Relaxed structures: Pm-3m HoRh(100) on P-3m1 Ni2In3(01-11)

8 cells of HoRh(100) on 3 of Ni2In3(01-11), with [01-1] along [10-1-1]; the film is strained by −2.7% and −3.9% in the plane and +3.8% along its normal. The learned potential PET-MAD placed the film on the substrate, for up to three pairs of terminations. DFT then relaxed up to 6 Å on each side of the interface, with the rest of the substrate held and the rest of the film rigid, and the same atoms of each slab alone.

The interface (32 Ho, 36 In, 24 Ni and 32 Rh atoms), relaxed in r2SCAN+rVV10:
124
Lattice="6.5656 6.4868 0 -6.5656 6.4868 0 0 0 38.4" pbc="T T F"
In 0.002 2.963 6.768
In -2.186 9.45 6.768
In 2.191 9.45 6.768
Ni -4.375 7.952 7.248
Ni 0.002 7.952 7.248
Ni 4.379 7.952 7.248
In 0.003 0.024 7.402
In -2.186 6.51 7.402
In 2.191 6.51 7.402
Ni -4.374 5.314 8.201
Ni 0.003 5.314 8.201
Ni 4.38 5.314 8.201
In -2.187 3.695 8.596
In 2.19 3.695 8.596
In 0.001 10.182 8.596
In -4.378 7.391 9.765
In 0 7.391 9.765
In 4.377 7.391 9.765
Ni -2.187 5.788 10.125
Ni 2.19 5.788 10.125
Ni 0.002 12.275 10.125
In -4.375 4.416 10.684
In 0.002 4.416 10.684
In 4.379 4.416 10.684
Ni -2.186 3.076 11.302
Ni 2.191 3.076 11.302
Ni 0.003 9.563 11.302
In 0 1.442 11.646
In -2.188 7.929 11.646
In 2.188 7.929 11.646
In -2.161 5.208 12.814
In 2.166 5.208 12.814
In 0.002 11.701 12.804
Ni -2.172 10.06 13.102
Ni 2.177 10.06 13.102
Ni 0.002 3.561 13.189
In 0.002 8.564 13.663
In -2.189 2.249 13.829
In 2.194 2.249 13.828
Ni 0.002 0.902 14.424
Ni -2.189 7.318 14.392
Ni 2.194 7.319 14.391
In -4.387 5.772 14.679
In 4.391 5.772 14.679
In 0.003 5.663 14.841
In -1.982 9.56 15.668
In 1.987 9.56 15.668
In 0.004 3.02 16.001
Ni 0.004 7.833 16.184
Ni -4.443 7.758 16.261
Ni 4.452 7.758 16.261
In -2.191 6.629 17.027
In 2.199 6.629 17.026
In 0.004 0.063 17.31
Ni -4.377 5.186 17.253
Ni 4.385 5.185 17.254
Ni 0.005 5.274 17.557
In 0.003 9.752 17.946
In -2.997 3.057 17.953
In 3.005 3.057 17.954
Rh -4.431 7.227 18.934
Rh 4.439 7.227 18.933
Ho 0.004 2.921 19.132
Rh -2.011 5.089 19.229
Rh 2.02 5.091 19.229
Rh -1.584 7.95 19.431
Rh 1.592 7.95 19.43
Rh -1.696 11.041 19.635
Rh 1.704 11.041 19.635
Ho 0.005 6.042 20.872
Ho 0.005 12.94 20.888
Ho -3.513 9.493 21.057
Ho 3.521 9.493 21.057
Ho -3.268 6.304 21.219
Ho 3.277 6.304 21.219
Ho 0.004 9.467 21.151
Rh -1.631 11.128 22.836
Rh 1.639 11.128 22.835
Rh -1.599 4.64 22.876
Rh 1.607 4.641 22.877
Rh -4.967 7.893 22.884
Rh -1.627 7.892 22.855
Rh 1.636 7.891 22.855
Rh 4.975 7.893 22.885
Ho 0.004 3.021 24.556
Ho -3.278 6.265 24.556
Ho 0.004 6.265 24.556
Ho 3.287 6.265 24.556
Ho -3.278 9.508 24.556
Ho 0.004 9.508 24.556
Ho 3.287 9.508 24.556
Ho 0.004 12.751 24.556
Rh -1.637 4.643 26.307
Rh 1.646 4.643 26.307
Rh -4.92 7.886 26.307
Rh -1.637 7.886 26.307
Rh 1.646 7.886 26.307
Rh 4.928 7.886 26.307
Rh -1.637 11.13 26.307
Rh 1.646 11.13 26.307
Ho 0.007 3.023 28.069
Ho -3.275 6.266 28.069
Ho 0.007 6.266 28.069
Ho 3.29 6.266 28.069
Ho -3.275 9.51 28.069
Ho 0.007 9.51 28.069
Ho 3.29 9.51 28.069
Ho 0.007 12.753 28.069
Rh -1.639 4.641 29.915
Rh 1.643 4.641 29.915
Rh -4.922 7.885 29.915
Rh -1.639 7.885 29.915
Rh 1.643 7.885 29.915
Rh 4.926 7.885 29.915
Rh -1.639 11.128 29.915
Rh 1.643 11.128 29.915
Ho 0.005 3.021 31.571
Ho -3.278 6.265 31.571
Ho 0.005 6.265 31.571
Ho 3.288 6.265 31.571
Ho -3.278 9.508 31.571
Ho 0.005 9.508 31.571
Ho 3.288 9.508 31.571
Ho 0.005 12.752 31.571

The strained slab of Pm-3m HoRh(100) alone (32 Ho and 32 Rh atoms), relaxed in r2SCAN+rVV10:
64
Lattice="6.5656 6.4868 0 -6.5656 6.4868 0 0 0 25.6" pbc="T T F"
Rh -1.639 4.652 6.911
Rh 1.644 4.652 6.911
Rh -4.922 7.896 6.911
Rh -1.639 7.896 6.911
Rh 1.644 7.895 6.911
Rh 4.927 7.896 6.911
Rh -1.639 11.139 6.911
Rh 1.644 11.139 6.911
Ho 0.003 3.031 8.301
Ho -3.28 6.274 8.301
Ho 0.003 6.274 8.301
Ho 3.285 6.274 8.301
Ho -3.28 9.517 8.301
Ho 0.003 9.517 8.301
Ho 3.285 9.517 8.301
Ho 0.002 12.761 8.301
Rh -1.639 4.653 10.123
Rh 1.644 4.653 10.123
Rh -4.922 7.896 10.123
Rh -1.639 7.896 10.123
Rh 1.644 7.896 10.123
Rh 4.927 7.896 10.123
Rh -1.639 11.139 10.123
Rh 1.644 11.139 10.123
Ho 0.003 3.031 11.805
Ho -3.28 6.275 11.805
Ho 0.003 6.275 11.805
Ho 3.286 6.275 11.805
Ho -3.28 9.518 11.805
Ho 0.003 9.518 11.805
Ho 3.286 9.518 11.805
Ho 0.003 12.762 11.805
Rh -1.638 4.653 13.556
Rh 1.644 4.653 13.556
Rh -4.921 7.897 13.556
Rh -1.638 7.896 13.556
Rh 1.644 7.896 13.556
Rh 4.927 7.896 13.556
Rh -1.638 11.14 13.556
Rh 1.644 11.14 13.556
Ho 0.006 3.033 15.319
Ho -3.277 6.277 15.319
Ho 0.006 6.277 15.319
Ho 3.289 6.277 15.319
Ho -3.277 9.52 15.319
Ho 0.006 9.52 15.319
Ho 3.289 9.52 15.319
Ho 0.006 12.763 15.319
Rh -1.641 4.652 17.164
Rh 1.642 4.652 17.164
Rh -4.924 7.895 17.164
Rh -1.641 7.895 17.164
Rh 1.642 7.895 17.164
Rh 4.925 7.895 17.164
Rh -1.641 11.138 17.164
Rh 1.642 11.138 17.164
Ho 0.004 3.031 18.82
Ho -3.279 6.275 18.82
Ho 0.004 6.275 18.82
Ho 3.286 6.275 18.82
Ho -3.279 9.518 18.82
Ho 0.003 9.518 18.82
Ho 3.286 9.518 18.82
Ho 0.004 12.762 18.82

The interface (32 Ho, 36 In, 24 Ni and 32 Rh atoms), relaxed in r2SCAN+rVV10:
124
Lattice="6.5656 6.4868 0 -6.5656 6.4868 0 0 0 38.4" pbc="T T F"
In 0.002 2.963 6.639
In -2.186 9.45 6.639
In 2.191 9.45 6.639
Ni -4.375 7.952 7.119
Ni 0.002 7.952 7.119
Ni 4.379 7.952 7.119
In 0.003 0.024 7.272
In -2.186 6.51 7.272
In 2.191 6.51 7.272
Ni -4.374 5.314 8.071
Ni 0.003 5.314 8.071
Ni 4.38 5.314 8.071
In -2.187 3.695 8.466
In 2.19 3.695 8.466
In 0.001 10.182 8.466
In -4.378 7.391 9.636
In 0 7.391 9.636
In 4.377 7.391 9.636
Ni -2.187 5.788 9.995
Ni 2.19 5.788 9.995
Ni 0.002 12.275 9.995
In -4.375 4.416 10.554
In 0.002 4.416 10.554
In 4.379 4.416 10.554
Ni -2.186 3.076 11.172
Ni 2.191 3.076 11.172
Ni 0.003 9.563 11.172
In 0 1.442 11.517
In -2.188 7.929 11.517
In 2.188 7.929 11.517
In -2.176 5.203 12.678
In 2.163 5.203 12.672
In 0.008 11.692 12.666
Ni 0.001 3.561 13.044
Ni -2.178 10.052 13.004
Ni 2.172 10.053 13.014
In -0.004 8.628 13.617
In -2.194 2.228 13.661
In 2.19 2.208 13.653
Ni -0.002 0.872 14.244
Ni -2.194 7.316 14.227
Ni 2.189 7.321 14.229
In 4.389 5.766 14.527
In -4.402 5.755 14.575
In 0.004 5.715 14.657
In -2.124 9.463 15.628
In 2.079 9.457 15.657
In 0.029 2.965 15.787
Ni 4.37 7.814 16.13
Ni -4.379 7.828 16.167
Ni -0.009 7.826 16.241
In -2.213 6.591 16.849
In 2.204 6.611 16.903
In -0.016 0.231 17.089
Ni -4.409 5.235 17.135
Ni 4.398 5.259 17.062
In -2.332 3.666 17.291
Ni -0.02 5.173 17.302
In 2.369 3.672 17.382
In -0.05 10.206 17.456
Ho -1.828 8.47 19.504
Ho 1.516 8.469 19.548
Ho -1.771 1.913 19.688
Ho 1.451 1.926 19.677
Ho -5.053 5.226 19.745
Ho 4.689 5.216 19.708
Ho -1.795 5.222 19.793
Ho 1.387 5.231 19.783
Rh -0.187 10.038 21.288
Rh -0.182 0.326 21.401
Rh -3.464 3.541 21.388
Rh -0.181 3.537 21.412
Rh 3.114 3.548 21.36
Rh -3.446 6.872 21.384
Rh -0.187 6.911 21.359
Rh 3.095 6.854 21.377
Ho -1.813 8.463 23.111
Ho 1.451 8.456 23.119
Ho -1.825 1.951 23.164
Ho 1.47 1.955 23.157
Ho -5.111 5.191 23.16
Ho -1.825 5.207 23.177
Ho 1.461 5.204 23.169
Ho 4.743 5.19 23.151
Rh -0.181 0.337 24.893
Rh -3.464 3.581 24.893
Rh -0.181 3.581 24.893
Rh 3.102 3.581 24.893
Rh -3.464 6.824 24.893
Rh -0.181 6.824 24.893
Rh 3.102 6.824 24.893
Rh -0.181 10.067 24.893
Ho -1.823 1.959 26.645
Ho 1.46 1.959 26.645
Ho -5.105 5.202 26.645
Ho -1.823 5.202 26.645
Ho 1.46 5.202 26.645
Ho 4.743 5.202 26.645
Ho -1.823 8.446 26.645
Ho 1.46 8.446 26.645
Rh -0.183 0.335 28.351
Rh -3.466 3.579 28.351
Rh -0.183 3.579 28.351
Rh 3.1 3.579 28.351
Rh -3.466 6.822 28.351
Rh -0.183 6.822 28.351
Rh 3.1 6.822 28.351
Rh -0.183 10.066 28.351
Ho -1.825 1.954 30.2
Ho 1.458 1.954 30.2
Ho -5.108 5.197 30.2
Ho -1.825 5.197 30.2
Ho 1.458 5.197 30.2
Ho 4.74 5.197 30.2
Ho -1.825 8.441 30.2
Ho 1.458 8.441 30.2
Rh -0.184 0.332 31.667
Rh -3.467 3.576 31.667
Rh -0.184 3.576 31.667
Rh 3.099 3.576 31.667
Rh -3.467 6.819 31.667
Rh -0.184 6.819 31.667
Rh 3.099 6.819 31.667
Rh -0.184 10.062 31.667

The strained slab of Pm-3m HoRh(100) alone (32 Ho and 32 Rh atoms), relaxed in r2SCAN+rVV10:
64
Lattice="6.5656 6.4868 0 -6.5656 6.4868 0 0 0 25.6" pbc="T T F"
Ho -1.836 1.934 6.842
Ho 1.447 1.934 6.842
Ho -5.119 5.177 6.842
Ho -1.836 5.177 6.842
Ho 1.446 5.177 6.842
Ho 4.729 5.177 6.842
Ho -1.836 8.421 6.842
Ho 1.447 8.421 6.842
Rh -0.195 0.312 8.424
Rh -3.478 3.555 8.424
Rh -0.195 3.555 8.424
Rh 3.088 3.555 8.424
Rh -3.478 6.798 8.424
Rh -0.195 6.798 8.424
Rh 3.088 6.798 8.424
Rh -0.195 10.042 8.424
Ho -1.836 1.934 10.279
Ho 1.447 1.933 10.279
Ho -5.119 5.177 10.28
Ho -1.836 5.177 10.28
Ho 1.447 5.177 10.28
Ho 4.729 5.177 10.28
Ho -1.836 8.42 10.28
Ho 1.447 8.42 10.279
Rh -0.195 0.312 12.045
Rh -3.478 3.555 12.045
Rh -0.195 3.555 12.045
Rh 3.088 3.555 12.045
Rh -3.478 6.799 12.045
Rh -0.195 6.798 12.045
Rh 3.088 6.799 12.045
Rh -0.195 10.042 12.045
Ho -1.836 1.933 13.796
Ho 1.446 1.933 13.796
Ho -5.119 5.177 13.796
Ho -1.836 5.177 13.796
Ho 1.446 5.177 13.796
Ho 4.729 5.177 13.796
Ho -1.836 8.42 13.796
Ho 1.446 8.42 13.796
Rh -0.197 0.31 15.502
Rh -3.48 3.553 15.502
Rh -0.197 3.553 15.502
Rh 3.086 3.553 15.502
Rh -3.48 6.797 15.502
Rh -0.197 6.797 15.502
Rh 3.086 6.797 15.502
Rh -0.197 10.04 15.502
Ho -1.839 1.928 17.352
Ho 1.444 1.928 17.352
Ho -5.122 5.172 17.352
Ho -1.839 5.172 17.352
Ho 1.444 5.172 17.352
Ho 4.727 5.172 17.352
Ho -1.839 8.415 17.352
Ho 1.444 8.415 17.352
Rh -0.198 0.307 18.819
Rh -3.48 3.55 18.819
Rh -0.198 3.55 18.819
Rh 3.085 3.55 18.819
Rh -3.48 6.793 18.819
Rh -0.198 6.793 18.819
Rh 3.085 6.793 18.819
Rh -0.198 10.037 18.819
